Relaxed structures: I4/mmm Th2N2Te(102) on Pnma CsPbBr3(010)

2 cells of Th2N2Te(102) on 2 of CsPbBr3(010), with [010] along [100]; the film is strained by +2.9% and +2.8% in the plane and −1.8% along its normal. The learned potential PET-MAD placed the film on the substrate, for up to three pairs of terminations. DFT then relaxed up to 6 Å on each side of the interface, with the rest of the substrate held and the rest of the film rigid, and the same atoms of each slab alone.

The interface (48 Br, 16 Cs, 44 N, 16 Pb, 22 Te and 44 Th atoms), relaxed in r2SCAN+rVV10:
190
Lattice="0 8.429 0 -15.877 0 0 0 0 53.76" pbc="T T F"
Br -15.543 0.029 6.538
Br -7.605 0.029 6.538
Br -12.255 4.257 6.542
Br -4.316 4.257 6.542
Cs -7.968 3.66 6.825
Cs -0.029 3.66 6.825
Cs -11.866 7.874 6.825
Cs -3.928 7.874 6.825
Br -10.392 1.664 9.144
Br -2.453 1.664 9.144
Br -9.453 5.88 9.147
Br -1.514 5.88 9.147
Pb -11.917 4.213 9.465
Pb -3.979 4.213 9.465
Pb -15.866 8.424 9.461
Pb -7.927 8.424 9.461
Br -14.374 2.573 9.934
Br -6.435 2.573 9.934
Br -13.409 6.785 9.934
Br -5.47 6.785 9.934
Cs -12.086 0.582 12.496
Cs -4.148 0.582 12.496
Br -11.395 4.184 12.496
Br -3.457 4.184 12.496
Cs -15.698 4.796 12.496
Cs -7.76 4.796 12.496
Br -8.451 8.398 12.496
Br -0.513 8.398 12.496
Br -14.37 2.561 15.027
Br -6.432 2.561 15.027
Br -13.414 6.776 15.027
Br -5.476 6.776 15.027
Pb -7.939 0 15.435
Pb 0 0 15.435
Pb -11.908 4.215 15.435
Pb -3.969 4.215 15.435
Br -10.401 1.653 15.844
Br -2.463 1.653 15.844
Br -9.445 5.868 15.844
Br -1.507 5.868 15.844
Br -15.364 0.031 18.375
Br -7.426 0.031 18.375
Cs -8.117 3.633 18.375
Cs -0.179 3.633 18.375
Br -12.42 4.245 18.375
Br -4.482 4.245 18.375
Cs -11.729 7.847 18.375
Cs -3.791 7.847 18.375
Br -10.401 1.653 20.906
Br -2.463 1.653 20.906
Br -9.445 5.868 20.906
Br -1.507 5.868 20.906
Pb -7.939 0 21.314
Pb 0 0 21.314
Pb -11.908 4.215 21.314
Pb -3.969 4.215 21.314
Br -14.37 2.561 21.722
Br -6.432 2.561 21.722
Br -13.414 6.776 21.722
Br -5.476 6.776 21.722
Br -9.133 8.233 24.041
Br -3.108 4.1 24.134
Cs -8.221 4.606 24.138
Cs -3.78 0.447 24.227
Br -11.763 4.221 24.273
Br -0.238 8.401 24.278
Cs -12.515 0.728 24.362
Cs -15.44 4.808 24.394
Br -6.17 2.52 26.42
Br -5.905 6.579 26.45
Pb -8.196 0.181 26.631
Pb -3.923 4.423 27.022
Br -9.976 2.255 27.331
Br -9.719 6.302 27.266
Br -1.9 2.306 27.428
Br -1.783 6.409 27.41
Pb -15.725 0.196 27.658
Br -13.737 2.341 28.53
Br -13.675 6.525 28.546
Th -7.355 2.265 29.427
Th -7.326 6.479 29.422
Pb -10.66 4.38 29.461
N -8.08 0.148 29.822
N -0.463 0.183 29.878
N -8.368 4.367 29.904
Te -4.543 0.17 30.006
Te -4.646 4.374 30.012
N -0.606 4.4 30.169
Th -1.381 2.311 30.53
Th -1.38 6.49 30.531
Th -14.246 0.184 31.009
Th -14.367 4.4 30.968
N -15.258 2.257 31.615
N -15.259 6.54 31.614
Te -11.252 2.257 31.713
N -7.342 2.275 31.659
Te -11.246 6.5 31.718
N -7.335 6.469 31.656
Th -8.27 0.153 32.182
Th -8.254 4.375 32.312
Th -5.234 2.242 32.71
Th -5.23 6.51 32.711
N -14.118 0.179 33.327
N -6.203 0.163 33.324
Te -2.197 0.188 33.278
N -14.158 4.394 33.319
N -6.176 4.378 33.32
Te -2.265 4.402 33.281
Th -15.047 2.284 33.954
Th -15.047 6.505 33.955
Th -12.038 0.175 34.402
Th -12.056 4.389 34.378
N -12.973 2.284 35.008
Te -9.011 2.265 35.023
N -5.059 2.283 35.027
N -12.973 6.498 35.008
Te -9.011 6.48 35.023
N -5.059 6.498 35.027
Th -5.972 0.158 35.646
Th -5.972 4.373 35.646
Th -2.998 2.31 36.093
Th -2.998 6.525 36.093
Te -15.831 0.158 36.727
N -11.879 0.176 36.732
N -3.917 0.177 36.712
Te -15.831 4.372 36.727
N -11.879 4.39 36.732
N -3.917 4.391 36.712
Th -12.793 2.265 37.35
Th -12.793 6.48 37.35
Th -9.819 0.203 37.797
Th -9.819 4.417 37.797
N -10.737 2.284 38.416
Te -6.775 2.265 38.431
N -2.823 2.283 38.436
N -10.737 6.498 38.416
Te -6.775 6.48 38.431
N -2.823 6.498 38.436
Th -3.737 0.158 39.054
Th -3.737 4.373 39.054
Th -0.763 2.31 39.501
Th -0.763 6.525 39.501
Te -13.596 0.158 40.136
N -9.644 0.176 40.14
N -1.681 0.177 40.12
Te -13.596 4.372 40.136
N -9.644 4.39 40.14
N -1.681 4.391 40.12
Th -10.557 2.265 40.758
Th -10.557 6.48 40.758
Th -7.584 0.203 41.205
Th -7.584 4.417 41.205
N -8.502 2.284 41.824
Te -4.54 2.265 41.84
N -0.588 2.283 41.844
N -8.502 6.498 41.824
Te -4.54 6.48 41.84
N -0.588 6.498 41.844
Th -1.549 0.186 42.452
Th -1.549 4.4 42.452
Th -14.417 2.286 42.818
Th -14.417 6.5 42.818
N -15.298 0.181 43.469
N -7.403 0.183 43.545
N -15.298 4.396 43.469
N -7.403 4.398 43.545
Te -11.351 0.127 43.558
Te -11.351 4.341 43.558
Th -8.4 2.3 44.102
Th -8.4 6.515 44.102
Th -5.355 0.184 44.733
Th -5.355 4.399 44.733
N -14.293 2.285 45.182
N -6.322 2.293 45.233
Te -2.209 2.28 45.229
N -14.293 6.5 45.182
N -6.322 6.508 45.233
Te -2.209 6.495 45.229
Th -15.23 0.183 45.721
Th -15.23 4.397 45.721
Th -12.318 2.293 46.293
Th -12.318 6.507 46.293
N -13.147 0.177 46.798
N -13.147 4.392 46.798
Te -9.186 0.176 46.929
Te -9.186 4.391 46.929
N -5.647 0.184 47.056
N -5.647 4.398 47.056
Th -6.496 2.298 47.376
Th -6.496 6.512 47.376

The strained slab of I4/mmm Th2N2Te(102) alone (44 N, 22 Te and 44 Th atoms), relaxed in r2SCAN+rVV10:
110
Lattice="0 8.429 0 -15.877 0 0 0 0 32" pbc="T T F"
Th -7.097 2.364 7.031
Th -7.098 6.578 7.031
N -7.939 0.256 7.394
N -7.939 4.471 7.394
Te -4.426 0.253 7.5
Te -4.426 4.467 7.5
N -0.448 0.264 7.659
N -0.448 4.478 7.659
Th -1.299 2.375 8.162
Th -1.299 6.589 8.163
Th -14.25 0.264 8.7
Th -14.25 4.479 8.7
N -15.195 2.371 9.241
Te -11.39 2.371 9.196
N -7.288 2.363 9.204
N -15.195 6.586 9.241
Te -11.389 6.586 9.196
N -7.288 6.578 9.204
Th -8.254 0.256 9.695
Th -8.254 4.471 9.695
Th -5.206 2.363 10.298
Th -5.206 6.578 10.298
N -6.18 0.256 10.882
Te -2.209 0.258 10.872
N -6.18 4.471 10.882
Te -2.209 4.472 10.872
N -14.174 0.263 10.97
N -14.174 4.478 10.97
Th -15.058 2.371 11.606
Th -15.058 6.585 11.606
Th -12.032 0.262 11.957
Th -12.032 4.476 11.957
N -12.985 2.373 12.583
Te -9.023 2.354 12.599
N -5.071 2.372 12.603
N -12.985 6.588 12.583
Te -9.023 6.569 12.599
N -5.071 6.587 12.603
Th -5.984 0.247 13.222
Th -5.984 4.462 13.222
Th -3.011 2.399 13.669
Th -3.011 6.614 13.669
Te -15.844 0.247 14.303
N -11.892 0.265 14.307
N -3.929 0.266 14.287
Te -15.844 4.462 14.303
N -11.892 4.479 14.307
N -3.929 4.48 14.287
Th -12.805 2.354 14.926
Th -12.805 6.569 14.926
Th -9.832 0.292 15.373
Th -9.832 4.506 15.373
N -10.75 2.373 15.992
Te -6.788 2.354 16.007
N -2.836 2.372 16.012
N -10.75 6.588 15.992
Te -6.788 6.569 16.007
N -2.836 6.587 16.012
Th -3.749 0.247 16.63
Th -3.749 4.462 16.63
Th -0.776 2.399 17.077
Th -0.776 6.614 17.077
Te -13.609 0.247 17.711
N -9.657 0.265 17.716
N -1.694 0.266 17.696
Te -13.609 4.462 17.711
N -9.657 4.479 17.716
N -1.694 4.48 17.696
Th -10.57 2.354 18.334
Th -10.57 6.569 18.334
Th -7.596 0.292 18.781
Th -7.596 4.506 18.781
N -8.515 2.373 19.4
Te -4.553 2.354 19.416
N -0.601 2.372 19.42
N -8.515 6.588 19.4
Te -4.553 6.569 19.416
N -0.601 6.587 19.42
Th -1.562 0.275 20.028
Th -1.562 4.489 20.028
Th -14.429 2.375 20.394
Th -14.429 6.59 20.394
N -15.311 0.27 21.045
N -15.311 4.485 21.045
Te -11.364 0.216 21.134
N -7.415 0.272 21.12
Te -11.364 4.431 21.134
N -7.415 4.487 21.12
Th -8.412 2.389 21.678
Th -8.412 6.604 21.678
Th -5.368 0.274 22.309
Th -5.368 4.488 22.309
N -14.306 2.374 22.758
N -6.335 2.382 22.809
Te -2.221 2.369 22.805
N -14.306 6.589 22.758
N -6.335 6.597 22.809
Te -2.221 6.584 22.805
Th -15.242 0.272 23.297
Th -15.242 4.487 23.297
Th -12.331 2.382 23.869
Th -12.331 6.596 23.869
N -13.159 0.267 24.373
N -13.159 4.481 24.373
Te -9.199 0.266 24.505
Te -9.199 4.48 24.505
N -5.66 0.273 24.632
N -5.66 4.487 24.632
Th -6.509 2.387 24.951
Th -6.509 6.601 24.951

The interface (48 Br, 16 Cs, 44 N, 16 Pb, 22 Te and 44 Th atoms), relaxed in r2SCAN+rVV10:
190
Lattice="0 8.429 0 -15.877 0 0 0 0 56" pbc="T T F"
Br -14.372 2.503 7.426
Br -6.433 2.503 7.426
Br -13.4 6.724 7.427
Br -5.462 6.724 7.427
Pb -11.95 4.142 7.649
Pb -4.011 4.142 7.649
Pb -15.833 8.354 7.649
Pb -7.895 8.354 7.649
Br -10.271 1.722 8.208
Br -2.333 1.722 8.208
Br -9.568 5.936 8.214
Br -1.63 5.936 8.214
Br -15.362 0.004 10.475
Br -7.423 0.004 10.475
Cs -8.109 3.653 10.526
Cs -0.171 3.653 10.526
Br -12.42 4.221 10.479
Br -4.482 4.221 10.479
Cs -11.724 7.87 10.524
Cs -3.786 7.87 10.524
Br -10.401 1.653 13.071
Br -2.463 1.653 13.071
Br -9.445 5.868 13.071
Br -1.507 5.868 13.071
Pb -7.939 0 13.48
Pb 0 0 13.48
Pb -11.908 4.215 13.48
Pb -3.969 4.215 13.48
Br -14.37 2.561 13.888
Br -6.432 2.561 13.888
Br -13.414 6.776 13.888
Br -5.476 6.776 13.888
Cs -12.086 0.582 16.419
Cs -4.148 0.582 16.419
Br -11.395 4.184 16.419
Br -3.457 4.184 16.419
Cs -15.698 4.796 16.419
Cs -7.76 4.796 16.419
Br -8.451 8.398 16.419
Br -0.513 8.398 16.419
Br -14.37 2.561 18.95
Br -6.432 2.561 18.95
Br -13.414 6.776 18.95
Br -5.476 6.776 18.95
Pb -7.939 0 19.358
Pb 0 0 19.358
Pb -11.908 4.215 19.358
Pb -3.969 4.215 19.358
Br -10.401 1.653 19.766
Br -2.463 1.653 19.766
Br -9.445 5.868 19.766
Br -1.507 5.868 19.766
Br -15.364 0.031 22.297
Br -7.426 0.031 22.297
Cs -8.117 3.633 22.297
Cs -0.179 3.633 22.297
Br -12.42 4.245 22.297
Br -4.482 4.245 22.297
Cs -11.729 7.847 22.297
Cs -3.791 7.847 22.297
Br -2.378 1.82 24.542
Br -1.544 5.881 24.543
Br -10.304 1.687 24.85
Br -9.404 5.91 24.869
Pb -7.839 0.014 25.206
Pb -0.171 0.01 25.207
Pb -11.877 4.24 25.311
Pb -3.965 4.255 25.261
Br -14.214 2.397 25.504
Br -13.404 6.819 25.548
Br -6.474 2.596 25.679
Br -5.453 6.864 25.852
Cs -15.463 4.838 27.636
Br -1.801 7.933 27.628
Cs -11.906 0.652 28.107
Br -3.541 3.992 28.105
Cs -7.867 4.88 28.111
Br -11.554 4.206 28.259
Cs -5.044 0.887 29.223
Br -8.436 8.244 29.297
Th -1.789 3.876 30.657
Th -1.55 8.112 30.661
Te -14.855 1.978 30.921
N -2.558 1.751 31.048
N -2.454 6.049 31.074
Te -14.743 6.147 31.105
N -10.931 1.751 31.233
N -10.885 6.044 31.277
Th -11.714 3.908 31.657
Th -11.753 8.084 31.862
Th -8.825 1.758 32.226
Th -8.799 6.045 32.254
Te -5.986 3.876 32.583
N -9.727 3.894 32.761
Te -5.851 8.104 32.847
N -1.853 3.888 32.855
N -9.747 8.118 32.869
N -1.78 8.128 32.886
Th -2.766 6.04 33.339
Th -2.775 1.762 33.364
Th -15.615 3.901 33.888
Th -15.584 8.117 33.911
Te -12.638 1.802 34.443
N -8.687 1.796 34.535
N -0.667 1.803 34.485
Te -12.593 5.988 34.49
N -8.683 6.008 34.538
N -0.668 6.005 34.481
Th -9.569 3.899 35.14
Th -9.575 8.122 35.206
Th -6.561 1.796 35.54
Th -6.556 6.011 35.547
N -15.46 3.908 36.193
N -7.497 3.909 36.173
Te -3.535 3.89 36.189
N -15.46 8.123 36.193
N -7.497 8.123 36.173
Te -3.535 8.105 36.189
Th -0.497 1.783 36.811
Th -0.497 5.997 36.811
Th -13.4 3.935 37.258
Th -13.4 8.149 37.258
N -14.318 1.802 37.877
Te -10.356 1.783 37.893
N -6.404 1.801 37.897
N -14.318 6.016 37.877
Te -10.356 5.997 37.893
N -6.404 6.015 37.897
Th -7.318 3.89 38.515
Th -7.318 8.105 38.515
Th -4.344 1.828 38.962
Th -4.344 6.042 38.962
N -13.225 3.908 39.601
N -5.262 3.909 39.581
Te -1.3 3.89 39.597
N -13.225 8.123 39.601
N -5.262 8.123 39.581
Te -1.3 8.105 39.597
Th -14.139 1.783 40.219
Th -14.139 5.997 40.219
Th -11.165 3.935 40.667
Th -11.165 8.149 40.667
N -12.083 1.802 41.285
Te -8.121 1.783 41.301
N -4.169 1.801 41.305
N -12.083 6.016 41.285
Te -8.121 5.997 41.301
N -4.169 6.015 41.305
Th -5.082 3.89 41.924
Th -5.082 8.105 41.924
Th -2.109 1.828 42.371
Th -2.109 6.042 42.371
Te -14.942 3.89 43.005
N -10.99 3.908 43.009
N -3.027 3.909 42.989
Te -14.942 8.105 43.005
N -10.99 8.123 43.009
N -3.027 8.123 42.989
Th -11.951 1.811 43.618
Th -11.951 6.025 43.618
Th -8.942 3.911 43.984
Th -8.942 8.125 43.984
N -9.823 1.806 44.634
N -9.823 6.021 44.634
Te -5.876 1.752 44.723
N -1.928 1.808 44.71
Te -5.876 5.966 44.723
N -1.928 6.023 44.71
Th -2.924 3.925 45.267
Th -2.924 8.14 45.267
Th -15.757 1.809 45.899
Th -15.757 6.024 45.899
N -8.818 3.91 46.347
N -8.818 8.124 46.347
Te -12.611 3.905 46.394
N -0.847 3.918 46.399
Te -12.611 8.12 46.394
N -0.847 8.133 46.399
Th -9.755 1.808 46.886
Th -9.755 6.022 46.886
Th -6.843 3.918 47.458
Th -6.843 8.132 47.458
N -7.671 1.802 47.963
N -7.671 6.017 47.963
Te -3.711 1.801 48.095
Te -3.711 6.016 48.095
N -0.172 1.809 48.221
N -0.172 6.023 48.221
Th -1.021 3.922 48.541
Th -1.021 8.137 48.541
